Relaxed structures: R-3m RbLuO2(0001) on Fd-3m Ge(111)

4 cells of RbLuO2(0001) on 3 of Ge(111), with [11-20] along [1-21]; the film is strained by +2.9% and +2.9% in the plane and −1.4% along its normal. The learned potential PET-MAD placed the film on the substrate, for up to three pairs of terminations. DFT then relaxed up to 6 Å on each side of the interface, with the rest of the substrate held and the rest of the film rigid, and the same atoms of each slab alone.

The interface (42 Ge, 3 H, 12 Lu, 24 O and 12 Rb atoms), relaxed in r2SCAN+rVV10:
93
Lattice="0 6.9296 0 -6.0012 -3.4648 0 0 0 57.6" pbc="T T F"
H -5.991 1.156 7.03
H -1.99 1.156 7.03
H -3.99 4.621 7.03
Ge -5.992 1.157 8.572
Ge -1.992 1.157 8.572
Ge -3.992 4.622 8.572
Ge -5.993 -1.153 9.351
Ge -3.993 2.312 9.351
Ge -1.992 5.776 9.351
Ge -5.994 -1.154 11.796
Ge -3.993 2.311 11.796
Ge -1.993 5.775 11.796
Ge -3.994 0.001 12.618
Ge -5.994 3.465 12.618
Ge -1.993 3.465 12.618
Ge -4.001 0 15.067
Ge 0 0 15.067
Ge -2 3.465 15.067
Ge -4.001 -2.31 15.884
Ge -2 1.155 15.884
Ge 0 4.62 15.884
Ge -4.001 -2.31 18.334
Ge -2 1.155 18.334
Ge 0 4.62 18.334
Ge -2 -1.155 19.15
Ge -4.001 2.31 19.15
Ge 0 2.31 19.15
Ge -2 -1.155 21.6
Ge -4.001 2.31 21.6
Ge 0 2.31 21.6
Ge -4.001 0 22.417
Ge 0 0 22.417
Ge -2 3.465 22.417
Ge -4 -0.005 24.87
Ge -2.003 3.473 24.869
Ge -0.005 6.924 24.87
Ge -3.999 -2.307 25.712
Ge -2.003 1.149 25.696
Ge -0.009 4.622 25.707
Ge -5.892 1.078 28.188
Ge -1.993 1.285 28.17
Ge -4.108 4.542 28.196
Ge -2.004 -1.152 28.399
Ge -5.996 -1.16 29.288
Ge -4.017 2.296 29.279
Rb -2.045 0.538 31.926
Rb -2.039 4.002 31.908
O -1.007 2.269 33.88
O -1.003 5.733 33.88
O -3.886 0.535 33.974
O -3.885 4.001 33.971
Lu -5.923 -2.929 34.868
Lu -5.922 0.536 34.866
Lu -2.949 -1.198 34.979
Lu -2.95 2.269 34.978
O -4.973 -1.198 36.009
O -4.973 2.269 36.009
O -1.916 0.536 36.061
O -1.917 4 36.061
Rb -3.943 0.536 38.108
Rb -0.942 2.268 38.108
Rb -3.943 4.001 38.108
Rb -0.942 5.733 38.108
O -5.943 -2.929 40.208
O -2.943 -1.197 40.208
O -5.943 0.536 40.208
O -2.943 2.268 40.208
Lu -4.943 -1.197 41.287
Lu -1.943 0.535 41.287
Lu -4.943 2.268 41.287
Lu -1.943 4 41.287
O -3.943 0.535 42.366
O -0.943 2.268 42.366
O -3.943 4 42.366
O -0.943 5.732 42.366
Rb -5.943 -2.929 44.465
Rb -2.943 -1.196 44.465
Rb -5.943 0.536 44.465
Rb -2.943 2.268 44.465
O -4.916 -1.201 46.543
O -1.966 0.531 46.502
O -4.916 2.264 46.543
O -1.966 3.996 46.502
Lu -0.928 2.265 47.596
Lu -0.928 5.73 47.596
Lu -3.965 0.531 47.701
Lu -3.965 3.996 47.701
O -5.995 -2.933 48.665
O -5.995 0.532 48.665
O -2.877 -1.2 48.755
O -2.877 2.265 48.755
Rb -1.845 0.535 50.611
Rb -1.845 3.999 50.611

The strained slab of R-3m RbLuO2(0001) alone (12 Lu, 24 O and 12 Rb atoms), relaxed in r2SCAN+rVV10:
48
Lattice="0 6.9296 0 -6.0012 -3.4648 0 0 0 32" pbc="T T F"
Rb -2.066 0.538 6.76
Rb -2.066 4.003 6.76
O -1.023 2.271 8.527
O -1.023 5.736 8.527
O -3.899 0.539 8.635
O -3.899 4.004 8.635
Lu -5.928 -2.925 9.583
Lu -5.928 0.539 9.583
Lu -2.969 -1.193 9.701
Lu -2.969 2.272 9.701
O -4.987 -1.193 10.697
O -1.923 0.539 10.746
O -4.987 2.272 10.697
O -1.923 4.004 10.746
Rb -3.951 0.539 12.823
Rb -0.951 2.272 12.823
Rb -3.951 4.004 12.823
Rb -0.951 5.737 12.823
O -5.952 -2.926 14.923
O -2.951 -1.193 14.923
O -5.952 0.539 14.923
O -2.951 2.272 14.923
Lu -4.952 -1.194 16.002
Lu -1.951 0.539 16.002
Lu -4.952 2.271 16.002
Lu -1.951 4.004 16.002
O -3.952 0.539 17.081
O -0.951 2.271 17.081
O -3.952 4.003 17.081
O -0.951 5.736 17.081
Rb -5.952 -2.925 19.18
Rb -2.951 -1.193 19.18
Rb -5.952 0.539 19.18
Rb -2.951 2.272 19.18
O -1.975 0.535 21.217
O -1.975 3.999 21.217
O -4.924 -1.198 21.258
O -4.924 2.267 21.258
Lu -0.936 2.268 22.311
Lu -0.936 5.733 22.311
Lu -3.973 0.535 22.416
Lu -3.973 4 22.416
O -0.002 0.535 23.38
O -0.002 4 23.38
O -2.886 -1.196 23.47
O -2.886 2.268 23.47
Rb -1.853 0.538 25.326
Rb -1.853 4.003 25.326
